Relaxed surfaces of MgCuAl (Imma)

Miller indices refer to the conventional cell with roughly a = 5.2 Å, b = 5.0 Å, c = 7.2 Å. A slab's termination, or an adsorbate's site, needn't be the most stable one. Unless it was free, the lattice is the bulk crystal's, which may come from another functional.

A (101) slab (4 Al, 4 Cu and 4 Mg atoms), relaxed in RPBE with the first 6 atoms held:
12
Lattice="5.1579 0 0 2.5059 4.5082 0 0 0 21.2518" pbc="T T F"
Al 1.327 2.298 5.7
Cu 0.083 0.085 6.078
Cu 3.947 2.286 6.078
Mg 2.666 0.051 7.479
Al 2.607 3.051 8.035
Mg 5.2 1.542 8.592
Cu 2.715 1.584 10.183
Al 3.983 3.86 10.182
Cu 6.536 3.857 10.183
Mg 5.292 1.596 11.716
Al 2.751 0.101 12.493
Mg 2.675 3.091 12.735

A (101) slab (4 Al, 4 Cu and 4 Mg atoms), relaxed in RPBE with the first 6 atoms held:
12
Lattice="5.1579 0 0 2.5059 4.5082 0 0 0 21.2518" pbc="T T F"
Mg 2.667 3.086 6.032
Al 2.74 0.095 6.286
Mg 5.284 1.592 7.045
Cu 2.708 1.593 8.592
Al 3.961 3.847 8.592
Cu 6.54 3.847 8.592
Mg 5.197 1.54 10.184
Al 2.555 3.02 10.711
Mg 2.634 0.032 11.452
Cu 0.05 0.059 12.695
Cu 3.908 2.269 12.695
Al 1.294 2.278 13.082

A (101) slab with H added as an adsorbate (4 Al, 4 Cu, 1 H and 4 Mg atoms), relaxed in RPBE with the first 6 atoms held:
13
Lattice="5.1579 0 0 2.5059 4.5082 0 0 0 21.2518" pbc="T T F"
Mg 2.667 3.086 6.032
Al 2.74 0.095 6.286
Mg 5.284 1.592 7.045
Cu 2.708 1.593 8.592
Al 3.961 3.847 8.592
Cu 6.54 3.847 8.592
Mg 5.218 1.552 10.183
Al 2.574 3.032 10.704
Mg 2.617 0.022 11.478
Cu 0.035 0.045 12.736
Cu 3.888 2.263 12.736
Al 1.296 2.28 13.028
H 3.777 0.704 13.362

A (101) slab with H added as an adsorbate (4 Al, 4 Cu, 1 H and 4 Mg atoms), relaxed in RPBE with the first 6 atoms held:
13
Lattice="5.1579 0 0 2.5059 4.5082 0 0 0 21.2518" pbc="T T F"
Mg 2.667 3.086 6.032
Al 2.74 0.095 6.286
Mg 5.284 1.592 7.045
Cu 2.708 1.593 8.592
Al 3.961 3.847 8.592
Cu 6.54 3.847 8.592
Mg 5.196 1.528 10.143
Al 2.556 3.048 10.714
Mg 2.629 0.008 11.423
Cu 3.973 2.18 12.562
Cu 2.558 4.494 12.796
Al 1.325 2.199 13.015
H 6.953 3.561 14.024

A (101) slab with H added as an adsorbate (4 Al, 4 Cu, 1 H and 4 Mg atoms), relaxed in RPBE with the first 6 atoms held:
13
Lattice="5.1579 0 0 2.5059 4.5082 0 0 0 21.2518" pbc="T T F"
Mg 2.667 3.086 6.032
Al 2.74 0.095 6.286
Mg 5.284 1.592 7.045
Cu 2.708 1.593 8.592
Al 3.961 3.847 8.592
Cu 6.54 3.847 8.592
Mg 5.167 1.522 10.161
Al 2.555 3.02 10.707
Mg 2.625 0.027 11.474
Cu 0.029 0.036 12.754
Cu 3.877 2.262 12.754
Al 6.392 2.243 12.982
H 2.646 3.073 13.847

A (101) slab with CH3 added as an adsorbate (4 Al, 1 C, 4 Cu, 3 H and 4 Mg atoms), relaxed in RPBE with the first 6 atoms held:
16
Lattice="5.1579 0 0 2.5059 4.5082 0 0 0 21.2518" pbc="T T F"
Mg 2.667 3.086 6.032
Al 2.74 0.095 6.286
Mg 5.284 1.592 7.045
Cu 2.708 1.593 8.592
Al 3.961 3.847 8.592
Cu 6.54 3.847 8.592
Mg 5.214 1.549 10.085
Al 2.532 3.011 10.707
Mg 2.713 0.084 11.411
Cu 0.184 0.162 12.521
Cu 4.057 2.335 12.517
Al 1.395 2.344 13.218
C 1.671 2.529 15.216
H 2.195 3.457 15.486
H 2.255 1.676 15.59
H 5.845 2.525 15.71

A (101) slab with CH3 added as an adsorbate (4 Al, 1 C, 4 Cu, 3 H and 4 Mg atoms), relaxed in RPBE with the first 6 atoms held:
16
Lattice="5.1579 0 0 2.5059 4.5082 0 0 0 21.2518" pbc="T T F"
Al 1.327 2.298 5.7
Cu 0.083 0.085 6.078
Cu 3.947 2.286 6.078
Mg 2.666 0.051 7.479
Al 2.607 3.051 8.035
Mg 5.2 1.542 8.592
Al 4.01 3.893 10.161
Cu 6.568 3.894 10.201
Cu 2.756 1.608 10.286
Mg 5.326 1.644 11.595
Al 2.772 0.095 12.562
Mg 2.704 3.101 12.627
C 2.851 1.152 14.392
H 3.781 1.706 14.613
H 1.986 1.799 14.644
H 2.806 0.334 15.131
